Relaxed structures from a DFT study of these cases:
- the reaction AcOH → OAc* + H* (by O-H scission; AcOH = acetic acid) on amorphous TiO2 with 4.1 OH per nm²
- the reaction OH* + AcOH → OAc* + H2O (AcOH = acetic acid) on amorphous TiO2 with 4.1 OH per nm²
- acetic acid adsorbed on amorphous TiO2 with 4.1 OH per nm²

They can include metastable forms and reference structures, such as a clean host or a free molecule. Learned potentials proposed many of the starting structures, and made any amorphous part.

A slab (C2H10O77Ti36), relaxed in r2SCAN+rVV10 with the first 47 atoms held:
125
Lattice="13 0 0 -6.5 11.2583 0 0 0 30" pbc="T T F"
O 7.145 3.862 6
O -3.152 5.491 6.403
O 4.19 3.112 6.476
O 3.922 0.177 6.751
Ti 8.773 4.061 6.781
O -2.293 8.465 6.923
O 9.6 2.466 7.042
Ti 5.65 3.967 7.07
Ti -2.344 6.75 7.476
Ti 3.905 1.723 7.724
O 5.365 5.664 7.66
Ti -2.189 10.043 7.885
O -0.652 6.258 7.987
Ti 9.406 1.253 8.396
O 8.118 4.448 8.43
O 4.618 8.38 8.356
O 4.009 11.092 8.418
O 5.609 2.754 8.466
O 7.615 0.843 8.588
O 2.293 1.978 8.579
O -0.467 9.516 8.633
O -3.709 9.711 8.83
Ti 5.281 6.845 9.042
O 4.681 0.531 9.054
O -3.212 6.684 9.059
O 7.301 7.459 9.077
O 1.489 4.777 9.332
O 6.505 10.214 9.358
Ti 4.756 9.804 9.48
Ti 6.247 1.338 9.596
Ti 8.244 5.801 9.605
Ti 0.102 5.889 9.558
Ti -5.104 9.102 9.731
O 9.808 2.031 9.946
O 3.756 6.204 9.909
Ti 1.299 1.832 10.098
Ti 0.307 9.35 10.187
O 2.165 9.78 10.227
O -0.526 1.768 10.281
O 6.402 5.481 10.282
O 0.693 7.411 10.531
Ti 2.87 4.807 10.566
O -1.097 5.112 10.661
O 4.293 3.589 10.766
O 5.373 8.192 10.752
O -0.17 11.157 10.923
O 1.778 0.325 10.963
O 6.777 2.568 11.085
Ti 10.988 1.431 11.198
O 8.897 5.03 11.151
O 1.807 3.082 11.342
O -1.384 8.984 11.271
O 4.391 10.728 11.276
Ti 5.806 4.258 11.446
O -4.395 8.774 11.431
Ti -2.458 4.957 11.834
Ti 2.67 10.127 11.951
O 10.703 3.063 12.146
O 1.967 5.519 12.101
O 8.775 0.721 12.158
Ti 1.51 7.296 12.281
Ti -2.834 8.582 12.324
O 4.681 5.592 12.363
Ti 5.066 7.506 12.359
O 3.127 8.136 12.355
O 0.939 9.338 12.418
O -2.473 6.769 12.513
Ti 2.16 0.083 12.728
Ti 7.453 1.824 12.684
Ti -0.736 10.381 12.659
O -2.69 10.6 12.759
O 6.789 7 12.992
O 11.917 1.201 13.09
Ti 1.87 3.391 13.212
O 6.313 3.901 13.326
O 5.445 9.002 13.446
O 6.272 0.716 13.483
O 2.165 1.644 13.587
O -5.592 10.358 13.616
O -2.242 4.757 13.793
O 0.451 6.879 13.805
Ti -1.457 3.025 13.881
O 0.262 3.691 13.949
Ti 5.416 10.82 13.909
H 0.392 5.94 14.047
O -3.807 8.206 14.043
Ti 7.306 8.383 14.002
O -1.139 9.084 13.958
O 3.483 10.52 14.024
O 8.365 2.606 14.135
O 3.237 4.041 14.227
Ti 4.766 4.958 14.191
Ti -2.99 6.445 14.408
O 4.379 6.708 14.654
O 8.451 5.638 14.989
H 7.08 0.387 15.058
Ti 7.462 4.161 15.054
Ti -0.319 8.164 15.328
O 1.344 9.011 15.316
O 10.794 2.433 15.382
O 7.857 0.392 15.646
O -1.789 6.921 15.566
Ti 2.699 10.106 15.635
O 5.842 4.646 15.693
O 6.704 8.186 15.7
O 5.776 11.104 15.666
Ti 9.065 1.91 15.811
Ti 4.998 7.598 16.128
H 6.272 10.399 16.111
O 8.183 3.248 16.544
O 0.712 6.677 16.502
O 3.905 8.975 16.459
O 9.846 0.389 16.83
H 10.819 0.37 16.843
O -0.82 9.088 16.902
H -1.739 8.955 17.157
H 5.393 5.659 17.417
O 4.999 6.531 17.587
H 1.81 4.767 17.746
C 1.033 6.739 17.699
H 0.109 8.374 17.946
C 1.849 5.676 18.34
H 2.886 6.025 18.381
O 0.702 7.734 18.474
H 1.512 5.501 19.359

A slab (C2H10O77Ti36), relaxed in r2SCAN+rVV10 with the first 47 atoms held:
125
Lattice="13 0 0 -6.5 11.2583 0 0 0 30" pbc="T T F"
O 7.145 3.862 6
O -3.152 5.491 6.403
O 4.19 3.112 6.476
O 3.922 0.177 6.751
Ti 8.773 4.061 6.781
O -2.293 8.465 6.923
O 9.6 2.466 7.042
Ti 5.65 3.967 7.07
Ti -2.344 6.75 7.476
Ti 3.905 1.723 7.724
O 5.365 5.664 7.66
Ti -2.189 10.043 7.885
O -0.652 6.258 7.987
Ti 9.406 1.253 8.396
O 8.118 4.448 8.43
O 4.618 8.38 8.356
O 4.009 11.092 8.418
O 5.609 2.754 8.466
O 7.615 0.843 8.588
O 2.293 1.978 8.579
O -0.467 9.516 8.633
O -3.709 9.711 8.83
Ti 5.281 6.845 9.042
O 4.681 0.531 9.054
O -3.212 6.684 9.059
O 7.301 7.459 9.077
O 1.489 4.777 9.332
O 6.505 10.214 9.358
Ti 4.756 9.804 9.48
Ti 6.247 1.338 9.596
Ti 8.244 5.801 9.605
Ti 0.102 5.889 9.558
Ti -5.104 9.102 9.731
O 9.808 2.031 9.946
O 3.756 6.204 9.909
Ti 1.299 1.832 10.098
Ti 0.307 9.35 10.187
O 2.165 9.78 10.227
O -0.526 1.768 10.281
O 6.402 5.481 10.282
O 0.693 7.411 10.531
Ti 2.87 4.807 10.566
O -1.097 5.112 10.661
O 4.293 3.589 10.766
O 5.373 8.192 10.752
O -0.17 11.157 10.923
O 1.778 0.325 10.963
O 6.775 2.568 11.087
O 8.895 5.023 11.149
Ti 10.988 1.431 11.197
O 1.805 3.084 11.341
O -1.389 8.98 11.27
O 4.393 10.73 11.273
Ti 5.806 4.258 11.445
O -4.4 8.769 11.43
Ti -2.459 4.954 11.831
Ti 2.675 10.123 11.946
O 1.972 5.515 12.101
O 8.779 0.717 12.155
O 10.701 3.061 12.151
Ti 1.509 7.299 12.279
Ti -2.839 8.586 12.322
O 4.682 5.598 12.361
Ti 5.064 7.516 12.363
O 3.133 8.145 12.362
O 0.941 9.331 12.406
O -2.49 6.767 12.507
Ti 2.163 0.092 12.732
Ti 7.445 1.804 12.678
Ti -0.732 10.352 12.679
O -2.697 10.596 12.757
O 6.786 7.003 13.005
O 11.942 1.208 13.088
Ti 1.876 3.404 13.208
O 6.304 3.904 13.328
O 5.455 9.015 13.447
O 6.275 0.697 13.492
O 2.172 1.658 13.588
O -5.577 10.36 13.63
O -2.22 4.767 13.79
O 0.414 6.873 13.757
Ti -1.446 3.027 13.877
H 0.28 5.922 13.906
Ti 5.434 10.833 13.918
O 0.275 3.711 13.96
Ti 7.3 8.382 14.018
O -1.145 9.067 13.959
O 3.503 10.55 14.027
O 8.35 2.598 14.129
O -3.805 8.201 14.056
O 3.231 4.055 14.244
Ti 4.764 4.972 14.188
Ti -2.991 6.453 14.397
O 4.369 6.719 14.647
Ti 7.455 4.16 15.041
O 8.47 5.628 14.963
H 7.077 0.384 15.068
O 1.365 9.032 15.212
O 10.788 2.441 15.367
Ti -0.273 8.197 15.37
O -1.77 6.852 15.597
Ti 2.707 10.12 15.623
O 7.853 0.393 15.657
O 5.846 4.668 15.688
O 6.691 8.166 15.711
O 5.794 11.123 15.676
Ti 9.059 1.915 15.804
Ti 4.975 7.593 16.137
H 6.272 10.415 16.132
O 0.865 6.727 16.44
O 3.909 8.996 16.447
O 8.177 3.256 16.534
H -1.169 5.715 16.502
H 2.153 4.186 16.687
O 9.854 0.405 16.821
H 10.826 0.394 16.831
O -0.842 9.107 16.826
C 0.646 5.615 16.942
O -0.543 5.08 16.982
H -1.714 8.968 17.207
H 5.356 5.661 17.449
C 1.749 4.793 17.504
O 4.939 6.524 17.591
H 2.548 5.436 17.869
H 1.382 4.123 18.278

A slab (C2H10O77Ti36), relaxed in r2SCAN+rVV10 with the first 47 atoms held:
125
Lattice="13 0 0 -6.5 11.2583 0 0 0 30" pbc="T T F"
O 7.145 3.862 6
O -3.152 5.491 6.403
O 4.19 3.112 6.476
O 3.922 0.177 6.751
Ti 8.773 4.061 6.781
O -2.293 8.465 6.923
O 9.6 2.466 7.042
Ti 5.65 3.967 7.07
Ti -2.344 6.75 7.476
Ti 3.905 1.723 7.724
O 5.365 5.664 7.66
Ti -2.189 10.043 7.885
O -0.652 6.258 7.987
Ti 9.406 1.253 8.396
O 8.118 4.448 8.43
O 4.618 8.38 8.356
O 4.009 11.092 8.418
O 5.609 2.754 8.466
O 7.615 0.843 8.588
O 2.293 1.978 8.579
O -0.467 9.516 8.633
O -3.709 9.711 8.83
Ti 5.281 6.845 9.042
O 4.681 0.531 9.054
O -3.212 6.684 9.059
O 7.301 7.459 9.077
O 1.489 4.777 9.332
O 6.505 10.214 9.358
Ti 4.756 9.804 9.48
Ti 6.247 1.338 9.596
Ti 8.244 5.801 9.605
Ti 0.102 5.889 9.558
Ti -5.104 9.102 9.731
O 9.808 2.031 9.946
O 3.756 6.204 9.909
Ti 1.299 1.832 10.098
Ti 0.307 9.35 10.187
O 2.165 9.78 10.227
O -0.526 1.768 10.281
O 6.402 5.481 10.282
O 0.693 7.411 10.531
Ti 2.87 4.807 10.566
O -1.097 5.112 10.661
O 4.293 3.589 10.766
O 5.373 8.192 10.752
O -0.17 11.157 10.923
O 1.778 0.325 10.963
O 6.781 2.563 11.074
Ti 10.989 1.421 11.202
O 8.898 5.037 11.154
O -1.389 8.989 11.249
O 1.809 3.078 11.345
O 4.386 10.717 11.284
Ti 5.811 4.256 11.443
O -4.368 8.764 11.419
Ti -2.456 4.945 11.832
Ti 2.659 10.129 11.961
O 10.698 3.055 12.141
O 1.956 5.521 12.103
O 8.764 0.726 12.16
Ti 1.503 7.294 12.302
Ti -2.818 8.573 12.329
O 4.694 5.578 12.372
Ti 5.077 7.499 12.367
O 3.113 8.13 12.357
O 0.924 9.367 12.435
O -2.438 6.758 12.524
Ti -0.757 10.45 12.596
Ti 2.127 0.056 12.722
Ti 7.46 1.855 12.691
O -2.698 10.627 12.726
O 6.808 6.996 12.968
O 11.883 1.183 13.091
Ti 1.862 3.366 13.212
O 6.355 3.88 13.312
O 6.26 0.746 13.471
O 5.405 8.924 13.541
O -5.651 10.304 13.532
O 2.109 1.612 13.598
O -2.228 4.742 13.785
Ti -1.456 2.989 13.879
O 0.505 6.933 13.887
O -1.208 9.105 13.879
Ti 5.391 10.782 13.928
O 0.258 3.667 13.959
H 0.277 5.999 14.024
Ti 7.306 8.344 14.037
O 3.443 10.482 14.042
O 8.398 2.598 14.143
O -3.786 8.163 14.056
O 3.257 3.981 14.209
Ti 4.778 4.927 14.195
Ti -2.94 6.424 14.42
O 4.345 6.641 14.676
O 8.515 5.611 14.999
H 7.059 0.417 15.07
Ti 7.495 4.146 15.061
Ti -0.485 8.31 15.289
O 10.805 2.43 15.399
O 1.234 8.946 15.518
O 7.845 0.384 15.643
O -1.639 6.83 15.557
O 5.869 11.106 15.615
O 5.87 4.618 15.683
O 6.729 7.992 15.699
Ti 2.651 10.052 15.659
Ti 9.082 1.882 15.815
H -6.186 10.971 15.932
Ti 4.991 7.562 16.131
H 2.775 2.58 16.238
O -4.566 10.76 16.232
H 1.115 1.941 16.44
O 3.901 8.97 16.412
O 3.97 0.376 16.55
C 2.658 0.464 16.473
O 8.201 3.221 16.549
H -2.193 10.694 16.492
C 2.153 1.844 16.747
O -1.321 9.248 16.682
O 9.864 0.328 16.795
H 10.836 0.271 16.82
H -1.967 8.729 17.174
H 5.341 5.648 17.51
O 4.928 6.519 17.593
H 2.233 2.034 17.82

A slab (C2H10O77Ti36), relaxed in r2SCAN+rVV10 with the first 47 atoms held:
125
Lattice="13 0 0 -6.5 11.2583 0 0 0 30" pbc="T T F"
O 7.145 3.862 6
O -3.152 5.491 6.403
O 4.19 3.112 6.476
O 3.922 0.177 6.751
Ti 8.773 4.061 6.781
O -2.293 8.465 6.923
O 9.6 2.466 7.042
Ti 5.65 3.967 7.07
Ti -2.344 6.75 7.476
Ti 3.905 1.723 7.724
O 5.365 5.664 7.66
Ti -2.189 10.043 7.885
O -0.652 6.258 7.987
Ti 9.406 1.253 8.396
O 8.118 4.448 8.43
O 4.618 8.38 8.356
O 4.009 11.092 8.418
O 5.609 2.754 8.466
O 7.615 0.843 8.588
O 2.293 1.978 8.579
O -0.467 9.516 8.633
O -3.709 9.711 8.83
Ti 5.281 6.845 9.042
O 4.681 0.531 9.054
O -3.212 6.684 9.059
O 7.301 7.459 9.077
O 1.489 4.777 9.332
O 6.505 10.214 9.358
Ti 4.756 9.804 9.48
Ti 6.247 1.338 9.596
Ti 8.244 5.801 9.605
Ti 0.102 5.889 9.558
Ti -5.104 9.102 9.731
O 9.808 2.031 9.946
O 3.756 6.204 9.909
Ti 1.299 1.832 10.098
Ti 0.307 9.35 10.187
O 2.165 9.78 10.227
O -0.526 1.768 10.281
O 6.402 5.481 10.282
O 0.693 7.411 10.531
Ti 2.87 4.807 10.566
O -1.097 5.112 10.661
O 4.293 3.589 10.766
O 5.373 8.192 10.752
O -0.17 11.157 10.923
O 1.778 0.325 10.963
O 6.776 2.57 11.08
Ti 10.988 1.431 11.198
O 8.901 5.035 11.153
O 1.806 3.082 11.343
O -1.382 8.98 11.286
O 4.392 10.728 11.273
Ti 5.806 4.259 11.445
O -4.401 8.76 11.429
Ti -2.455 4.957 11.838
Ti 2.672 10.127 11.949
O 8.777 0.722 12.15
O 10.703 3.061 12.149
O 1.968 5.52 12.101
Ti 1.513 7.3 12.282
Ti -2.848 8.577 12.325
O 4.683 5.594 12.36
Ti 5.067 7.51 12.362
O 3.132 8.142 12.355
O 0.94 9.338 12.412
O -2.462 6.768 12.523
Ti 2.16 0.083 12.731
Ti 7.451 1.82 12.675
Ti -0.736 10.369 12.664
O -2.696 10.586 12.765
O 6.789 6.997 13.002
O 11.929 1.201 13.088
Ti 1.872 3.392 13.213
O 6.317 3.904 13.324
O 6.276 0.712 13.483
O 5.452 9.003 13.452
O 2.172 1.645 13.588
O -5.585 10.354 13.624
O -2.234 4.756 13.796
O 0.454 6.891 13.8
Ti -1.455 3.021 13.882
Ti 5.425 10.823 13.911
O 0.266 3.685 13.956
H 0.388 5.951 14.037
O -3.801 8.198 14.047
Ti 7.304 8.374 14.019
O -1.111 9.112 13.997
O 3.491 10.536 14.01
O 8.356 2.591 14.136
O 3.242 4.04 14.227
Ti 4.768 4.963 14.188
Ti -2.973 6.446 14.417
O 4.37 6.711 14.643
H 7.099 0.391 15.008
Ti 7.466 4.162 15.049
O 8.468 5.631 14.983
O 1.372 9.005 15.262
O 10.785 2.424 15.378
Ti -0.319 8.158 15.354
O -1.751 6.902 15.571
Ti 2.705 10.096 15.613
O 7.827 0.375 15.661
O 5.851 4.662 15.689
O 6.692 8.156 15.709
O 5.774 11.108 15.67
Ti 9.058 1.901 15.808
Ti 4.98 7.58 16.135
H 6.268 10.409 16.126
O 8.184 3.244 16.541
O 0.758 6.678 16.487
O 3.912 8.977 16.452
O 9.827 0.382 16.834
H 10.799 0.367 16.861
O -0.776 9.075 16.936
H -0.402 9.955 17.056
H 5.34 5.647 17.451
H 1.729 4.623 17.647
O 4.926 6.513 17.595
C 0.85 6.549 17.717
H -0.225 8.071 18.039
C 1.688 5.479 18.317
H 2.703 5.873 18.423
O 0.259 7.347 18.562
H 1.319 5.2 19.301

A slab (C2H10O77Ti36), relaxed in r2SCAN+rVV10 with the first 47 atoms held:
125
Lattice="13 0 0 -6.5 11.2583 0 0 0 30" pbc="T T F"
O 7.145 3.862 6
O -3.152 5.491 6.403
O 4.19 3.112 6.476
O 3.922 0.177 6.751
Ti 8.773 4.061 6.781
O -2.293 8.465 6.923
O 9.6 2.466 7.042
Ti 5.65 3.967 7.07
Ti -2.344 6.75 7.476
Ti 3.905 1.723 7.724
O 5.365 5.664 7.66
Ti -2.189 10.043 7.885
O -0.652 6.258 7.987
Ti 9.406 1.253 8.396
O 8.118 4.448 8.43
O 4.618 8.38 8.356
O 4.009 11.092 8.418
O 5.609 2.754 8.466
O 7.615 0.843 8.588
O 2.293 1.978 8.579
O -0.467 9.516 8.633
O -3.709 9.711 8.83
Ti 5.281 6.845 9.042
O 4.681 0.531 9.054
O -3.212 6.684 9.059
O 7.301 7.459 9.077
O 1.489 4.777 9.332
O 6.505 10.214 9.358
Ti 4.756 9.804 9.48
Ti 6.247 1.338 9.596
Ti 8.244 5.801 9.605
Ti 0.102 5.889 9.558
Ti -5.104 9.102 9.731
O 9.808 2.031 9.946
O 3.756 6.204 9.909
Ti 1.299 1.832 10.098
Ti 0.307 9.35 10.187
O 2.165 9.78 10.227
O -0.526 1.768 10.281
O 6.402 5.481 10.282
O 0.693 7.411 10.531
Ti 2.87 4.807 10.566
O -1.097 5.112 10.661
O 4.293 3.589 10.766
O 5.373 8.192 10.752
O -0.17 11.157 10.923
O 1.778 0.325 10.963
O 6.779 2.563 11.073
Ti 10.989 1.425 11.204
O 8.901 5.038 11.154
O -1.393 8.986 11.236
O 1.811 3.077 11.346
O 4.389 10.719 11.286
Ti 5.81 4.256 11.442
O -4.37 8.769 11.421
Ti -2.454 4.947 11.837
Ti 2.659 10.129 11.959
O 10.693 3.06 12.148
O 1.958 5.524 12.098
O 8.763 0.726 12.156
Ti 1.504 7.291 12.3
Ti -2.814 8.572 12.325
O 4.692 5.574 12.376
Ti 5.067 7.495 12.36
O 3.114 8.13 12.353
O 0.924 9.367 12.434
O -2.444 6.759 12.528
Ti -0.759 10.443 12.595
Ti 2.126 0.046 12.723
Ti 7.455 1.848 12.686
O -2.695 10.625 12.722
O 6.805 6.988 12.955
O 11.877 1.188 13.09
Ti 1.859 3.348 13.217
O 6.354 3.872 13.312
O 6.268 0.731 13.479
O 5.396 8.909 13.546
O -5.659 10.293 13.529
O 2.09 1.598 13.594
O -2.219 4.753 13.795
O -1.213 9.074 13.85
Ti -1.457 2.993 13.885
O 0.513 6.927 13.884
Ti 5.394 10.78 13.913
O 0.253 3.673 13.952
H 0.297 5.991 14.027
Ti 7.298 8.332 14.022
O 3.436 10.477 14.032
O 8.386 2.58 14.147
O -3.796 8.163 14.056
O 3.264 3.958 14.198
Ti 4.771 4.913 14.194
Ti -2.941 6.433 14.427
O 4.318 6.621 14.688
H 7.084 0.391 15.032
O 8.519 5.604 14.992
Ti 7.493 4.141 15.059
Ti -0.477 8.317 15.282
O 10.787 2.431 15.4
O 1.266 8.918 15.512
O -1.652 6.883 15.572
Ti 2.668 10.039 15.649
O 5.839 11.103 15.6
O 7.826 0.357 15.665
O 5.873 4.622 15.683
O 6.727 7.963 15.689
Ti 9.074 1.872 15.813
H -6.225 10.91 15.958
Ti 4.988 7.541 16.123
O 3.926 8.969 16.416
O -4.775 10.497 16.39
O 8.19 3.209 16.55
O -1.19 9.38 16.644
O 9.862 0.322 16.794
H 10.836 0.286 16.788
H -0.664 10.102 17.002
H -2.793 9.378 17.182
C -4.69 9.794 17.397
H 5.341 5.65 17.527
O 4.972 6.54 17.619
O -3.582 9.2 17.769
H 6.241 9.911 17.934
C 7.18 9.55 18.346
H 7.109 8.489 18.58
H -5.608 10.076 19.279

A slab (C2H10O77Ti36), relaxed in r2SCAN+rVV10 with the first 47 atoms held:
125
Lattice="13 0 0 -6.5 11.2583 0 0 0 30" pbc="T T F"
O 7.145 3.862 6
O -3.152 5.491 6.403
O 4.19 3.112 6.476
O 3.922 0.177 6.751
Ti 8.773 4.061 6.781
O -2.293 8.465 6.923
O 9.6 2.466 7.042
Ti 5.65 3.967 7.07
Ti -2.344 6.75 7.476
Ti 3.905 1.723 7.724
O 5.365 5.664 7.66
Ti -2.189 10.043 7.885
O -0.652 6.258 7.987
Ti 9.406 1.253 8.396
O 8.118 4.448 8.43
O 4.618 8.38 8.356
O 4.009 11.092 8.418
O 5.609 2.754 8.466
O 7.615 0.843 8.588
O 2.293 1.978 8.579
O -0.467 9.516 8.633
O -3.709 9.711 8.83
Ti 5.281 6.845 9.042
O 4.681 0.531 9.054
O -3.212 6.684 9.059
O 7.301 7.459 9.077
O 1.489 4.777 9.332
O 6.505 10.214 9.358
Ti 4.756 9.804 9.48
Ti 6.247 1.338 9.596
Ti 8.244 5.801 9.605
Ti 0.102 5.889 9.558
Ti -5.104 9.102 9.731
O 9.808 2.031 9.946
O 3.756 6.204 9.909
Ti 1.299 1.832 10.098
Ti 0.307 9.35 10.187
O 2.165 9.78 10.227
O -0.526 1.768 10.281
O 6.402 5.481 10.282
O 0.693 7.411 10.531
Ti 2.87 4.807 10.566
O -1.097 5.112 10.661
O 4.293 3.589 10.766
O 5.373 8.192 10.752
O -0.17 11.157 10.923
O 1.778 0.325 10.963
O 6.778 2.562 11.073
Ti 10.989 1.426 11.204
O 8.902 5.042 11.155
O -1.39 8.989 11.245
O 1.809 3.076 11.347
O 4.388 10.72 11.286
Ti 5.812 4.256 11.443
O -4.37 8.767 11.42
Ti -2.453 4.95 11.838
Ti 2.659 10.13 11.961
O 10.691 3.061 12.148
O 1.959 5.518 12.103
O 8.761 0.726 12.155
Ti 1.509 7.292 12.298
Ti -2.819 8.572 12.327
O 4.695 5.574 12.376
Ti 5.078 7.495 12.365
O 3.116 8.129 12.354
O 0.925 9.367 12.438
O -2.438 6.761 12.53
Ti -0.758 10.444 12.595
Ti 2.127 0.054 12.721
Ti 7.453 1.849 12.689
O -2.698 10.625 12.728
O 6.81 6.99 12.966
O 11.885 1.192 13.086
Ti 1.866 3.361 13.215
O 6.36 3.874 13.312
O 6.262 0.736 13.476
O 5.406 8.917 13.54
O -5.653 10.303 13.529
O 2.114 1.607 13.601
O -2.205 4.755 13.794
Ti -1.456 2.993 13.883
O 0.514 6.935 13.879
O -1.216 9.09 13.871
Ti 5.393 10.783 13.909
O 0.264 3.658 13.966
H 0.281 6.003 14.02
Ti 7.302 8.339 14.035
O 3.442 10.477 14.026
O 8.391 2.578 14.148
O -3.79 8.165 14.053
O 3.262 3.973 14.214
Ti 4.781 4.923 14.199
Ti -2.932 6.438 14.431
O 4.345 6.633 14.686
O 8.531 5.598 14.997
H 7.067 0.381 15.066
Ti 7.502 4.138 15.061
Ti -0.465 8.326 15.286
O 10.795 2.427 15.399
O 1.292 8.89 15.522
O -1.637 6.881 15.566
Ti 2.677 10.031 15.648
O 5.838 11.111 15.597
O 7.837 0.347 15.662
O 5.88 4.618 15.683
O 6.734 7.975 15.697
Ti 9.078 1.864 15.813
H -6.212 10.975 15.928
Ti 5.003 7.546 16.14
H 2.656 2.562 16.239
O -4.673 10.759 16.239
O 3.935 8.97 16.418
C 2.547 0.456 16.514
H 1.004 1.934 16.512
H -2.315 10.673 16.522
O 3.855 0.351 16.62
O 8.198 3.201 16.551
O -1.123 9.435 16.639
O 9.864 0.315 16.796
H 10.836 0.265 16.814
C 2.052 1.839 16.786
H -0.485 9.868 17.215
H 5.352 5.641 17.535
O 4.932 6.509 17.607
H 2.173 2.053 17.85

A slab (H6O75Ti36), relaxed in r2SCAN+rVV10 with the first 47 atoms held:
117
Lattice="13 0 0 -6.5 11.2583 0 0 0 30" pbc="T T F"
O 7.145 3.862 6
O -3.152 5.491 6.403
O 4.19 3.112 6.476
O 3.922 0.177 6.751
Ti 8.773 4.061 6.781
O -2.293 8.465 6.923
O 9.6 2.466 7.042
Ti 5.65 3.967 7.07
Ti -2.344 6.75 7.476
Ti 3.905 1.723 7.724
O 5.365 5.664 7.66
Ti -2.189 10.043 7.885
O -0.652 6.258 7.987
Ti 9.406 1.253 8.396
O 8.118 4.448 8.43
O 4.618 8.38 8.356
O 4.009 11.092 8.418
O 5.609 2.754 8.466
O 7.615 0.843 8.588
O 2.293 1.978 8.579
O -0.467 9.516 8.633
O -3.709 9.711 8.83
Ti 5.281 6.845 9.042
O 4.681 0.531 9.054
O -3.212 6.684 9.059
O 7.301 7.459 9.077
O 1.489 4.777 9.332
O 6.505 10.214 9.358
Ti 4.756 9.804 9.48
Ti 6.247 1.338 9.596
Ti 8.244 5.801 9.605
Ti 0.102 5.889 9.558
Ti -5.104 9.102 9.731
O 9.808 2.031 9.946
O 3.756 6.204 9.909
Ti 1.299 1.832 10.098
Ti 0.307 9.35 10.187
O 2.165 9.78 10.227
O -0.526 1.768 10.281
O 6.402 5.481 10.282
O 0.693 7.411 10.531
Ti 2.87 4.807 10.566
O -1.097 5.112 10.661
O 4.293 3.589 10.766
O 5.373 8.192 10.752
O -0.17 11.157 10.923
O 1.778 0.325 10.963
O 6.781 2.569 11.074
Ti 10.989 1.424 11.197
O 8.903 5.038 11.154
O 1.808 3.08 11.344
O -1.388 8.985 11.258
O 4.386 10.726 11.275
Ti 5.808 4.258 11.444
O -4.387 8.759 11.433
Ti -2.453 4.949 11.837
Ti 2.659 10.131 11.96
O 10.704 3.055 12.148
O 1.959 5.519 12.099
O 8.765 0.723 12.162
Ti 1.507 7.295 12.299
Ti -2.823 8.578 12.327
O 4.685 5.586 12.365
Ti 5.069 7.502 12.36
O 3.122 8.13 12.36
O 0.93 9.36 12.43
O -2.443 6.763 12.528
Ti -0.754 10.435 12.615
Ti 2.145 0.085 12.73
Ti 7.455 1.85 12.686
O -2.697 10.623 12.718
O 6.796 6.987 12.992
O 11.908 1.181 13.091
Ti 1.871 3.39 13.216
O 6.338 3.893 13.316
O 6.252 0.749 13.467
O 5.452 8.985 13.454
O 2.154 1.643 13.592
O -5.59 10.341 13.62
O -2.224 4.746 13.793
Ti -1.457 2.999 13.883
O 0.258 3.673 13.949
O 0.495 6.904 13.858
O -1.189 9.13 13.915
Ti 5.402 10.798 13.917
H 0.262 5.97 13.985
Ti 7.324 8.365 14.003
O 3.468 10.483 14.023
O 8.382 2.607 14.133
O -3.779 8.18 14.062
O 3.254 4.029 14.218
Ti 4.781 4.953 14.192
Ti -2.927 6.436 14.427
O 4.382 6.694 14.66
H 7.067 0.375 15.025
O 8.525 5.623 15.013
Ti 7.495 4.163 15.058
Ti -0.41 8.302 15.305
O 10.784 2.404 15.381
O 1.361 8.878 15.42
O -1.634 6.86 15.548
O 7.855 0.348 15.596
Ti 2.688 10.045 15.643
O 5.88 4.668 15.681
O 6.731 8.145 15.694
O 5.78 11.106 15.662
Ti 9.057 1.872 15.805
Ti 5.022 7.569 16.139
H 6.27 10.409 16.126
O 3.969 8.99 16.43
O 8.177 3.213 16.539
O 9.819 0.343 16.825
O -0.975 9.209 16.768
H 10.79 0.323 16.867
H -1.837 9.075 17.172
H 5.37 5.66 17.541
O 5.01 6.554 17.622
